Relaxed surfaces of Hg2Si3S8 (P-4)

Miller indices refer to the conventional cell with roughly a = 5.6 Å, c = 9.7 Å. A slab's termination, or an adsorbate's site, needn't be the most stable one. Unless it was free, the lattice is the bulk crystal's, which may come from another functional.

A (001) slab (4 Hg, 16 S and 6 Si atoms), relaxed in r2SCAN+rVV10 with the first 14 atoms held:
26
Lattice="5.615 0 0 0 5.615 0 0 0 32.9215" pbc="T T F"
Si 0 0 11.765
S 4.18 1.247 12.773
S 1.435 4.368 12.773
Si 2.808 0 13.854
S 1.513 1.342 14.882
S 4.102 4.273 14.882
Hg 0 0 16.461
Hg 2.808 2.808 16.461
S 4.273 1.513 18.04
S 1.342 4.102 18.04
Si 0 2.808 19.067
S 1.247 1.435 20.149
S 4.368 4.18 20.149
Si 0 0 21.156
Hg 2.808 2.808 8.138
S 4.598 1.39 8.442
S 1.017 4.225 8.442
Si 0 2.808 9.654
S 1.255 1.47 10.8
S 4.36 4.145 10.8
S 4.194 1.215 22.211
S 1.421 4.4 22.211
Si 2.808 0 23.357
S 1.833 1.453 24.56
S 3.782 4.162 24.56
Hg 0 0 24.8

A (110) slab (12 Hg, 48 S and 18 Si atoms), relaxed in r2SCAN+rVV10 with the first 40 atoms held:
78
Lattice="7.9408 0 0 0 18.7815 0 0 0 26.0512" pbc="T T F"
S 1.951 1.579 10.919
S 5.867 5.703 10.908
S 1.951 10.97 10.919
S 5.867 15.093 10.908
Hg 0 0 11.04
Hg 3.97 0 11.04
Si 3.97 4.695 11.04
Hg 0 9.391 11.04
Hg 3.97 9.391 11.04
Si 3.97 14.086 11.04
S 5.989 1.579 11.162
S 2.074 5.703 11.173
S 5.989 10.97 11.162
S 2.074 15.093 11.173
S 4.103 3.688 12.937
S 4.103 13.079 12.937
Si 5.956 2.606 13.026
Si 1.985 6.784 13.026
S 0.121 7.812 12.992
Si 5.956 11.997 13.026
Si 1.985 16.175 13.026
S 0.121 17.203 12.992
S 7.808 3.688 13.114
S 3.849 7.812 13.059
S 7.808 13.079 13.114
S 3.849 17.203 13.059
S 5.922 1.579 14.89
S 1.897 5.703 14.878
S 5.922 10.97 14.89
S 1.897 15.093 14.878
Hg 0 0 15.011
Hg 3.97 0 15.011
Si 0 4.695 15.011
Hg 0 9.391 15.011
Hg 3.97 9.391 15.011
Si 0 14.086 15.011
S 2.019 1.579 15.132
S 6.044 5.703 15.143
S 2.019 10.97 15.132
S 6.044 15.093 15.143
Hg 4.415 1.08 7.171
S 2.03 1.596 7.211
S 5.871 15.211 7.218
S 5.919 5.504 7.332
S 1.087 11.525 7.411
Hg 6.792 0.154 7.581
Si 7.884 5.423 8.075
S 0.1 12.997 8.646
S 4.353 8.273 8.787
S 7.925 7.394 8.97
Si 5.824 16.188 9.001
S 7.794 17.213 9.046
S 4.089 17.418 8.964
Si 2.025 2.577 9.058
S 0.101 3.584 9.104
S 3.804 3.758 9.118
Si 5.784 6.839 9.062
S 3.81 13.137 9.113
Si 1.949 12.167 9.21
Si 2.022 2.776 16.841
S 0.16 3.746 16.938
S 3.869 12.975 16.947
S 0.166 13.148 16.933
S 4.118 7.822 17.005
Si 1.945 11.968 16.993
Si 6.127 16.23 16.989
Si 6.088 6.797 17.051
S 7.822 8.027 17.087
S 3.986 16.784 17.081
S 7.558 17.664 17.264
S 3.871 3.606 17.405
Si 4.028 14.814 17.976
Hg 5.119 9.545 18.47
S 2.883 2.134 18.641
S 5.992 14.895 18.72
S 6.04 5.82 18.833
S 1.94 10.987 18.84
Hg 7.496 10.471 18.88

A (110) slab (12 Hg, 48 S and 18 Si atoms), relaxed in r2SCAN+rVV10 with the first 40 atoms held:
78
Lattice="7.9408 0 0 0 18.7815 0 0 0 26.0512" pbc="T T F"
S 1.951 1.579 10.919
S 5.867 5.703 10.908
S 1.951 10.97 10.919
S 5.867 15.093 10.908
Hg 0 0 11.04
Hg 3.97 0 11.04
Si 3.97 4.695 11.04
Hg 0 9.391 11.04
Hg 3.97 9.391 11.04
Si 3.97 14.086 11.04
S 5.989 1.579 11.162
S 2.074 5.703 11.173
S 5.989 10.97 11.162
S 2.074 15.093 11.173
S 4.103 3.688 12.937
S 4.103 13.079 12.937
Si 5.956 2.606 13.026
Si 1.985 6.784 13.026
S 0.121 7.812 12.992
Si 5.956 11.997 13.026
Si 1.985 16.175 13.026
S 0.121 17.203 12.992
S 7.808 3.688 13.114
S 3.849 7.812 13.059
S 7.808 13.079 13.114
S 3.849 17.203 13.059
S 5.922 1.579 14.89
S 1.897 5.703 14.878
S 5.922 10.97 14.89
S 1.897 15.093 14.878
Hg 0 0 15.011
Hg 3.97 0 15.011
Si 0 4.695 15.011
Hg 0 9.391 15.011
Hg 3.97 9.391 15.011
Si 0 14.086 15.011
S 2.019 1.579 15.132
S 6.044 5.703 15.143
S 2.019 10.97 15.132
S 6.044 15.093 15.143
Hg 4.405 1.112 7.214
S 2.012 1.6 7.224
S 5.91 15.161 7.246
S 5.936 5.52 7.334
S 1.059 11.548 7.418
Hg 6.806 0.234 7.623
Si 7.931 5.457 8.038
S 0.076 12.994 8.672
S 4.322 8.255 8.798
S 7.9 7.435 8.98
Si 5.831 16.192 9.006
S 7.79 17.222 9.036
S 4.095 17.413 8.953
Si 2 2.599 9.065
S 0.095 3.622 9.121
S 3.796 3.759 9.118
Si 5.782 6.842 9.062
S 3.801 13.144 9.107
Si 1.944 12.17 9.217
Si 2.027 2.779 16.834
S 0.17 3.753 16.945
S 3.876 13.013 16.93
S 0.174 13.15 16.933
Si 6.081 6.802 17.046
S 4.121 7.831 17.015
Si 1.97 11.99 16.987
Si 6.129 16.232 16.989
S 7.816 8.022 17.098
S 4.011 16.826 17.071
S 7.589 17.646 17.253
S 3.894 3.603 17.379
Si 3.98 14.848 18.013
Hg 5.106 9.624 18.428
S 2.912 2.157 18.633
S 5.975 14.911 18.717
S 6.001 5.77 18.805
Hg 7.506 10.503 18.837
S 1.958 10.991 18.827

A (001) slab (4 Hg, 16 S and 6 Si atoms), relaxed in r2SCAN+rVV10 with the first 13 atoms held:
26
Lattice="5.615 0 0 0 5.615 0 0 0 31.9142" pbc="T T F"
S 4.273 1.513 12.337
S 1.342 4.102 12.337
Si 0 2.808 13.365
S 1.247 1.435 14.446
S 4.368 4.18 14.446
Si 0 0 15.453
S 4.18 1.247 16.461
S 1.435 4.368 16.461
Si 2.808 0 17.542
S 1.513 1.342 18.57
S 4.102 4.273 18.57
Hg 0 0 20.149
Hg 2.808 2.808 20.149
S 3.56 0.789 6.373
S 2.055 4.826 6.373
Si 2.808 0 8.153
S 1.469 1.3 9.161
S 4.146 4.315 9.161
Hg 2.808 2.808 10.719
Hg 0 0 10.81
S 4.274 1.507 21.733
S 1.341 4.108 21.733
Si 0 2.808 22.75
S 1.171 1.48 23.967
S 4.444 4.135 23.967
Si 0 0 25.121

A (201) slab (8 Hg, 32 S and 12 Si atoms), relaxed in r2SCAN+rVV10 with the first 21 atoms held:
52
Lattice="5.615 0 0 0 19.6029 0 0 0 26.5206" pbc="T T F"
Si 2.808 9.886 11.34
S 4.273 15.307 11.381
S 1.342 5.443 11.591
Si 0 11.888 11.938
S 4.102 8.517 12.331
S 1.513 18.283 12.45
Si 0 4.087 12.537
S 1.435 10.565 12.845
S 4.18 0.674 13.144
Hg 2.808 6.585 13.283
Hg 0 16.386 13.283
S 1.247 2.658 13.542
S 4.368 12.442 13.601
Si 2.808 18.883 14.03
S 4.273 4.701 14.071
S 1.342 14.44 14.281
Si 0 1.282 14.628
S 4.102 17.515 15.021
S 1.513 7.678 15.14
Si 0 13.085 15.226
S 1.435 19.562 15.535
S 1.71 19.403 7.057
S 4.112 2.384 7.686
S 4.071 13.957 8.198
Si 2.646 0.984 8.41
S 1.087 15.994 8.743
Hg 0.064 18.2 8.653
Si 5.02 2.049 9.586
S 1.934 9.062 9.608
Si 5.297 14.499 9.649
S 4.052 0.049 9.89
S 1.472 2.039 9.896
S 4.192 11.261 10.477
Hg 2.434 16.695 10.68
S 1.141 13.278 10.773
Hg 0.311 7.833 10.87
S 4.245 3.463 10.96
Hg 3.187 15.272 15.683
S 4.153 9.626 15.838
S 1.361 11.543 16.01
Si 0.59 9.569 16.241
S 4.485 1.841 16.345
Hg 5.561 5.4 16.405
Si 2.971 8.045 16.75
S 1.702 3.81 16.922
S 4.571 13.708 16.911
Si 0.329 2.497 17.837
S 3.879 6.531 17.763
S 1.503 8.938 18.049
S 1.227 0.812 18.788
Hg 3.061 2.169 19.287
S 4.903 3.592 19.343

A (100) slab (8 Hg, 32 S and 12 Si atoms), relaxed in r2SCAN+rVV10 with the first 18 atoms held:
52
Lattice="9.3908 0 0 0 11.23 0 0 0 25.37" pbc="T T F"
Si 6.784 0 11.312
Hg 0 2.808 11.312
Si 6.784 5.615 11.312
Hg 0 8.423 11.312
S 7.812 1.342 12.606
S 7.812 6.957 12.606
S 5.703 4.368 12.685
S 5.703 9.983 12.685
S 1.579 4.102 12.778
S 1.579 9.717 12.778
S 3.688 1.435 12.872
S 3.688 7.05 12.872
Hg 0 0 14.12
Si 4.695 0 14.12
Si 2.606 2.808 14.12
Hg 0 5.615 14.12
Si 4.695 5.615 14.12
Si 2.606 8.423 14.12
S 1.473 3.9 7.005
S 6.07 10.157 7.029
S 3.776 1.4 7.133
S 0.991 9.054 7.128
S 3.842 6.957 7.255
Si 2.68 2.779 8.289
Si 2.623 8.415 8.255
Si 4.912 11.131 8.3
Hg 0.754 11.003 8.519
Hg 0.45 5.19 8.787
Si 3.956 6.049 9.173
S 3.545 9.853 9.515
S 3.987 3.993 9.578
S 1.628 1.616 9.795
S 5.676 1.178 9.942
S 7.801 4.336 9.947
S 2.015 6.995 9.888
S 7.942 9.974 10.014
S 5.654 6.977 10.087
S 1.345 1.757 15.44
S 3.725 4.155 15.354
S 7.861 9.56 15.359
S 3.685 9.822 15.382
S 5.698 6.849 15.539
S 1.754 7.088 15.54
S 5.765 1.21 15.587
S 8.285 4.49 16.147
Si 7.243 11.195 16.357
Si 6.818 5.725 17.019
Hg 9.358 7.694 16.972
S 8.081 0.603 18.111
Hg 6.921 2.685 18.157
S 5.573 4.571 18.322
S 7.514 7.27 18.344
